Relaxed crystal structures

SF6 (Im-3m), relaxed in r2SCAN:
{"group": "Im-3m", "cell": {"a": 5.873}, "sites": [["S", "2a", 0, 0, 0], ["F", "12e", 0.268, 0, 0]]}

Ag2MnF6 (P-3m1), relaxed in r2SCAN:
{"group": "P-3m1", "cell": {"a": 5.35, "c": 4.441}, "sites": [["Mn", "1a", 0, 0, 0], ["Ag", "2d", "1/3", "2/3", 0.6787], ["F", "6i", 0.1618, 0.8382, 0.229]]}

Ca2LaAgF8 (I4/mmm), relaxed in PBE0:
{"group": "I4/mmm", "cell": {"a": 5.611, "c": 11.333}, "sites": [["Ag", "2a", 0, 0, 0], ["Ca", "4d", 0, 0.5, 0.25], ["La", "2b", 0, 0, 0.5], ["F", "16m", 0.2403, 0.2403, 0.3684]]}

MgF2 (Fm-3m), relaxed in r2SCAN:
{"group": "Fm-3m", "cell": {"a": 4.923}, "sites": [["Mg", "4a", 0, 0, 0], ["F", "8c", 0.25, 0.25, 0.25]]}
